Relaxed surfaces of Cd2GeSiP4 (I-4)

Miller indices refer to the conventional cell with roughly a = 5.8 Å, c = 10.8 Å. A slab's termination, or an adsorbate's site, needn't be the most stable one. Unless it was free, the lattice is the bulk crystal's, which may come from another functional.

A (110) slab (6 Cd, 3 Ge, 12 P and 3 Si atoms), relaxed in r2SCAN with the first 8 atoms held:
24
Lattice="6.6901 0 0 -1.7858 6.4473 0 0 0 24.8284" pbc="T T F"
P -0.813 5.474 11.24
Cd 3.345 0 11.377
Si -0.893 3.224 11.377
P 3.65 2.546 11.514
P 0.224 2.546 13.217
Cd 0 0 13.402
Ge 2.452 3.224 13.402
P 2.51 5.552 13.588
P 3.341 2.323 6.876
P -0.68 5.965 7.348
Cd 5.496 3.424 7.645
Si 3.118 0.404 7.791
P 2.672 5.712 9.137
Cd 2.494 3.132 9.24
Ge 6.679 0.007 9.334
P 0.08 2.33 9.565
P 3.433 2.247 15.271
Cd -0.862 3.141 15.524
Si 1.562 6.445 15.451
P -0.585 5.714 15.591
Ge 6.481 0.408 17.003
Cd 2.133 3.413 17.124
P 2.582 5.953 17.385
P -0.035 2.401 17.93

A (100) slab (8 Cd, 4 Ge, 16 P and 4 Si atoms), relaxed in r2SCAN:
32
Lattice="5.728 0 0 0 10.6493 0 0 0 25.7668" pbc="T T F"
P 3.899 3.078 7.181
P 2.131 1.658 7.377
Ge 3.306 10.6 8.643
Si 5.695 2.522 8.655
Cd 3.179 4.906 8.743
Cd 5.249 8.758 8.865
P 1.078 4.076 9.884
P 1.737 9.388 9.97
P 4.497 1.316 10.099
P 4.211 6.747 10.159
Cd 2.798 2.738 11.353
Ge 5.683 5.406 11.428
Si 2.801 8.024 11.409
Cd 0.163 10.577 11.636
P 1.39 6.777 12.619
P 4.537 3.954 12.899
P 4.055 9.279 12.868
P 1.474 1.452 13.148
Cd 2.701 5.252 14.131
Ge 2.909 0.082 14.339
Si 0.063 2.699 14.358
Cd 0.066 8.063 14.414
P 4.381 1.422 15.607
P 4.095 6.64 15.668
P 1.127 4.064 15.797
P 1.786 9.401 15.883
Cd 3.344 3.434 16.901
Cd 5.413 10.23 17.024
Ge 5.286 5.275 17.124
Si 2.897 7.846 17.112
P 0.733 6.983 18.39
P 4.693 8.403 18.586

A (102) slab (12 Cd, 6 Ge, 24 P and 6 Si atoms), relaxed in r2SCAN with the first 16 atoms held:
48
Lattice="5.728 0 0 0 15.6412 0 0 0 24.4404" pbc="T T F"
P 1.467 3.672 11.09
Cd 2.864 1.528 11.222
Si 2.864 5.438 11.222
P 1.66 7.346 11.222
Ge 2.864 9.348 11.222
Cd 2.864 13.259 11.222
P 1.204 15.217 11.175
P 1.397 11.158 11.401
P 4.331 9.395 13.04
P 4.068 5.299 13.125
Cd 0 3.34 13.172
Cd 0 7.251 13.172
Si 0 11.161 13.172
P 4.524 13.069 13.172
Ge 0 15.071 13.172
P 4.261 1.24 13.351
P 1.346 7.966 6.92
P 0.973 3.737 7.076
P 1.608 11.513 7.105
P 1.246 15.231 7.405
Cd 2.403 5.738 7.646
Cd 2.507 1.848 7.692
Si 2.434 9.571 7.783
Ge 2.541 13.434 7.921
P 4.511 1.638 9.242
Ge 0.061 3.631 9.168
Cd 0.052 7.486 9.167
Cd 0.032 11.409 9.213
P 4.405 13.551 9.172
P 4.091 9.482 9.251
Si 5.726 15.405 9.266
P 4.26 5.43 9.419
P 1.228 11.05 15.048
P 1.469 15.122 15.033
P 1.643 3.125 15.143
Ge 2.853 5.091 15.124
Si 2.928 1.236 15.224
Cd 2.883 9.109 15.172
Cd 2.938 13.025 15.241
P 1.473 6.997 15.275
Si 5.386 7.057 16.459
Ge 5.3 10.929 16.637
Cd 5.364 3.019 16.691
Cd 5.282 14.791 16.739
P 4.19 5.317 17.03
P 3.801 1.137 17.24
P 4.462 8.882 17.279
P 4.194 12.603 17.526

A (103) slab (16 Cd, 8 Ge, 32 P and 8 Si atoms), relaxed in r2SCAN with the first 22 atoms held:
64
Lattice="10.506 0 0 3.123 11.0221 0 0 0 26.4493" pbc="T T F"
P 4.016 0.588 11.293
P 5.578 6.099 11.293
Cd 6.959 3.982 11.716
Cd 8.52 9.493 11.716
P 9.388 4.746 12
P 10.95 10.257 12
Si 10.65 2.936 12.47
Si 12.212 8.447 12.47
P 2.274 3.584 12.838
P 3.835 9.095 12.838
Ge 3.836 1.89 13.225
Ge 5.397 7.401 13.225
P 5.911 2.826 13.749
P 7.472 8.337 13.749
Cd 7.527 0.844 13.979
Cd 9.089 6.355 13.979
P 9.838 1.915 14.311
P 11.399 7.426 14.311
Cd 2.274 5.309 14.733
Cd 3.836 10.82 14.733
P 3.142 0.562 15.018
P 4.704 6.073 15.018
P 4.719 0.303 7.773
P 5.55 5.184 7.928
P 10.261 4.985 8.055
P 11.827 10.532 8.072
Ge 5.6 11.004 8.092
Cd 7.889 4.103 8.277
Cd 9.531 9.521 8.395
Cd 1.252 3.088 8.818
P 5.082 8.828 8.788
P 4.026 3.761 8.891
Cd 2.56 8.577 8.966
Si 6.254 6.938 9.359
Si 4.932 1.731 9.474
P 8.403 7.684 9.762
P 7.062 2.253 9.874
Ge 8.573 0.515 10.124
Ge 10.028 6.011 10.097
P 10.661 1.517 10.705
P 12.114 6.986 10.727
Cd 4.83 10.478 10.905
Cd 3.267 5.04 10.961
Si 5.878 4.271 15.507
Si 7.557 9.758 15.469
P 8.029 4.937 15.929
P 9.69 10.45 15.94
Ge 9.503 3.172 16.247
Ge 11.293 8.721 16.265
P 1.177 3.91 16.637
P 2.933 9.521 16.813
Cd 2.927 2.111 17.016
Cd 4.635 7.558 17.124
P 6.853 8.806 17.399
P 4.904 3.653 17.489
Cd 8.607 6.885 17.469
Cd 6.444 1.27 17.804
Si 1.825 5.607 17.791
Si 10.5 0.324 17.982
P 8.984 1.935 18.183
P 11.001 7.364 18.202
P 3.934 5.439 18.518
Ge 7.021 10.804 18.687
P 1.85 0.819 19.074
